Relaxed point defects in AgAsS (Pnma)

Each is one defect in a periodic cell, named by the atoms that it adds and removes. Nearby atoms may have rearranged, and its site needn't be the most stable one. Unless it was free, the lattice is the bulk crystal's, which may come from another functional.

One interstitial As atom (Ag16As17S16, charge +1), relaxed in HSE06:
49
Lattice="0 7.7264 -6.0476 0 -7.7264 -6.0476 -12.0294 0 0" pbc="T T T"
S -1.96 0.981 -10.766
As -8.031 0.727 -10.672
As -11.98 0.973 -9.858
Ag -3.909 -2.855 -9.43
Ag -4.129 1.001 -9.426
Ag -7.936 -1.203 -8.843
S -7.702 1.209 -8.645
As -0.137 -0.979 -8.255
As -0.221 2.93 -8.262
Ag -8.228 3.748 -8.246
S -4.056 -4.871 -7.88
S -4.123 -0.951 -7.779
S -4.14 2.917 -7.765
S -10.128 -4.83 -7.406
S -10.15 -1.048 -7.377
S -10.345 2.99 -7.159
As -6.046 -4.873 -6.954
As -6.112 -1.072 -6.861
As -6.102 3.008 -6.797
Ag -1.932 -4.911 -6.496
Ag -1.928 6.869 -6.481
Ag -1.977 -0.962 -6.443
Ag -2.02 2.915 -6.394
Ag -10.369 -6.742 -5.787
Ag -10.156 -2.944 -5.686
Ag -10.049 0.881 -5.747
Ag -10.079 5.033 -5.614
As -5.739 -6.834 -5.407
As -5.866 -2.999 -5.258
As -5.958 0.928 -5.288
As -5.768 4.875 -5.2
S -1.872 -2.939 -4.845
S -1.893 0.962 -4.793
S -1.857 4.896 -4.82
S -7.927 -2.98 -4.453
S -7.847 4.725 -4.394
S -7.941 0.905 -4.341
As -11.94 -2.915 -3.852
As -11.906 0.952 -3.909
As -11.921 4.866 -3.839
Ag -3.983 -3.007 -3.494
Ag -4.083 0.924 -3.512
Ag -7.888 -1.055 -2.708
Ag -7.957 2.788 -2.654
As -0.104 -0.951 -2.272
As -0.103 2.871 -2.286
S -4.011 -1.026 -1.865
S -10.097 -0.945 -1.408
As -5.987 -1.041 -0.919

One interstitial As atom (Ag16As17S16, atomic moments summing to 0.6 μB), relaxed in HSE06:
49
Lattice="0 7.7264 -6.0476 0 -7.7264 -6.0476 -12.0294 0 0" pbc="T T T"
As -8.001 0.646 -10.736
S -2 0.995 -10.732
As -12.001 0.993 -9.863
Ag -3.921 -2.816 -9.461
Ag -4.231 0.986 -9.419
S -7.544 1.134 -8.694
Ag -8.113 -1.379 -8.629
Ag -8.174 3.626 -8.376
As -0.183 -0.968 -8.265
As -0.212 2.936 -8.247
S -4.013 -4.835 -7.919
S -4.149 -0.956 -7.762
S -4.141 2.89 -7.739
S -10.117 -4.82 -7.454
S -10.247 -1.03 -7.289
S -10.312 3.004 -7.198
As -6.004 -4.852 -6.975
As -6.14 -1.083 -6.828
As -6.114 3.008 -6.778
Ag -1.923 -4.939 -6.498
Ag -1.942 6.939 -6.489
Ag -2.012 -0.986 -6.433
Ag -2.022 2.938 -6.391
Ag -10.334 -6.651 -5.743
Ag -10.163 -3.013 -5.679
Ag -9.997 0.952 -5.731
Ag -10.066 5.032 -5.64
As -5.751 -6.82 -5.463
As -5.837 -3.007 -5.252
As -5.95 0.931 -5.264
As -5.785 4.895 -5.203
S -1.867 -2.956 -4.84
S -1.874 0.965 -4.816
S -1.855 4.931 -4.846
S -7.916 -2.931 -4.484
S -7.856 4.722 -4.416
S -7.923 0.897 -4.292
As -11.894 0.968 -3.916
As -11.923 4.883 -3.856
As -11.939 -2.915 -3.837
Ag -3.983 -3.051 -3.477
Ag -4.054 0.931 -3.519
Ag -7.914 -1.095 -2.667
Ag -7.906 2.849 -2.654
As -0.102 -0.925 -2.27
As -0.104 2.889 -2.3
S -3.994 -1.043 -1.895
S -10.117 -0.894 -1.377
As -5.975 -1.031 -0.939

One interstitial As atom (Ag16As17S16, charge -1), relaxed in HSE06:
49
Lattice="0 7.7264 -6.0476 0 -7.7264 -6.0476 -12.0294 0 0" pbc="T T T"
S -1.91 0.934 -10.765
S -8.523 0.784 -9.93
As -11.911 0.912 -9.874
As -6.355 0.384 -9.84
Ag -3.964 -2.784 -9.658
Ag -3.617 0.754 -8.997
Ag -7.814 2.764 -8.449
Ag -8.379 -1.279 -8.258
As -0.26 -1.015 -8.241
As -0.151 2.837 -8.229
S -4.084 -4.759 -8.106
S -4.144 2.843 -7.759
S -4.165 -1.219 -7.571
S -10.101 -4.883 -7.442
S -10.173 2.961 -7.336
As -6.053 -4.701 -7.065
S -10.481 -1.074 -6.994
As -6.223 -1.005 -6.778
Ag -2.072 -4.971 -6.557
As -6.084 3.012 -6.642
Ag -1.977 6.895 -6.551
Ag -2.041 2.947 -6.459
Ag -2.009 -0.977 -6.295
Ag -10.096 -6.843 -5.816
As -5.205 -6.605 -5.815
Ag -9.993 1.09 -5.689
Ag -10.119 4.905 -5.689
Ag -10.032 -3.194 -5.56
As -5.903 -2.953 -5.282
As -5.908 0.975 -5.3
S -1.827 4.903 -4.863
S -1.883 -3.041 -4.83
S -1.866 1.008 -4.781
As -6.023 5.821 -4.836
S -7.875 -3.158 -4.297
S -7.896 0.953 -4.313
S -8.009 4.994 -4.305
As -11.886 0.953 -3.884
As -11.948 -3.024 -3.841
As -11.921 4.818 -3.82
Ag -4.057 -3.156 -3.539
Ag -4.062 0.819 -3.494
Ag -7.933 -1.101 -2.795
Ag -7.944 2.984 -2.772
As -0.098 -1 -2.3
As -0.111 2.835 -2.244
S -4.033 -1.184 -1.933
S -10.102 -1.011 -1.44
As -6.024 -0.805 -1.031

One interstitial As atom (Ag16As17S16, charge -3), relaxed in HSE06:
49
Lattice="0 7.7264 -6.0476 0 -7.7264 -6.0476 -12.0294 0 0" pbc="T T T"
S -1.879 0.981 -10.665
As -11.844 0.866 -9.828
S -6.438 0.821 -9.452
Ag -4.224 -3.082 -9.382
Ag -3.738 0.752 -8.997
Ag -8.222 -0.852 -8.836
Ag -8.026 2.946 -8.619
As -0.198 -1.054 -8.232
As -0.107 2.824 -8.223
S -4.074 3.014 -7.751
S -4.337 -4.917 -7.749
S -4.236 -1.237 -7.528
S -10.197 -1.05 -7.304
S -10.199 2.842 -7.182
As -6.093 3.021 -6.87
As -6.299 -1.025 -6.753
Ag -9.726 -6.92 -6.607
Ag -2.09 -4.989 -6.645
Ag -2.049 6.967 -6.457
Ag -1.98 -1.218 -6.394
Ag -1.944 2.987 -6.388
As -7.273 -4.884 -6.206
Ag -9.992 -3.117 -5.93
Ag -10.074 0.852 -5.551
Ag -10.149 4.836 -5.547
As -5.465 -6.399 -5.328
As -5.901 1.007 -5.309
As -5.875 5.025 -5.284
As -6.182 -2.839 -5.029
As -9.169 -5.286 -4.856
S -2.014 0.864 -4.931
S -1.959 -3.147 -4.779
S -2.104 4.968 -4.805
S -7.875 1.325 -4.372
S -7.89 4.912 -4.376
As -11.976 -2.979 -3.887
As -0.054 0.89 -3.938
As -0.102 4.796 -3.902
S -7.949 -2.422 -3.835
Ag -4.136 -2.921 -3.505
Ag -4.078 1.102 -3.461
Ag -6.945 3.157 -2.676
Ag -7.819 -0.312 -2.472
As -0.138 2.834 -2.368
As -0.29 -1.042 -2.31
S -10.016 2.961 -2.318
S -4.129 -0.947 -1.826
S -10.247 -1.284 -1.554
As -6.025 -0.678 -0.727

One interstitial As atom (Ag16As17S16, charge -2, atomic moments summing to 0.6 μB), relaxed in HSE06:
49
Lattice="0 7.7264 -6.0476 0 -7.7264 -6.0476 -12.0294 0 0" pbc="T T T"
S -1.928 0.919 -10.707
As -6.37 0.201 -9.95
S -8.501 0.827 -9.949
As -11.971 -2.862 -9.846
As -11.928 0.896 -9.823
Ag -4.186 -2.755 -9.645
Ag -3.745 0.837 -9.005
Ag -7.907 2.792 -8.458
Ag -8.408 -1.166 -8.175
As -0.338 -1 -8.196
As -0.154 2.895 -8.232
S -4.105 -4.743 -8.085
S -4.187 2.951 -7.762
S -4.147 -1.171 -7.559
S -10.191 -5 -7.312
S -10.213 3.074 -7.278
As -6.052 -4.84 -7.013
S -10.552 -1.037 -6.949
As -6.206 -1.004 -6.77
As -6.155 3.037 -6.68
Ag -2.104 -5.09 -6.566
Ag -2.065 3.138 -6.491
Ag -1.892 6.841 -6.484
Ag -2.074 -0.976 -6.168
As -5.107 -6.78 -5.854
Ag -10.138 -7.107 -5.763
Ag -9.972 1.142 -5.75
Ag -9.988 -3.163 -5.614
Ag -10.083 5.122 -5.62
As -5.9 -2.994 -5.309
As -5.92 1.015 -5.338
S -1.811 -3.105 -4.886
S -1.754 1.115 -4.882
As -6.243 5.638 -4.889
S -1.941 4.933 -4.731
S -7.907 0.93 -4.363
S -7.866 -3.137 -4.315
S -8.197 4.853 -3.997
As -11.899 -3.008 -3.86
As -11.827 0.989 -3.884
Ag -3.995 0.985 -3.663
Ag -4.01 -3.098 -3.608
Ag -7.691 -1.067 -2.807
Ag -8.023 2.766 -2.603
As -0.039 -0.995 -2.296
S -3.707 -1.03 -2.181
As -0.14 2.827 -2.232
S -9.978 -1.038 -1.574
As -5.729 -0.938 -1.186
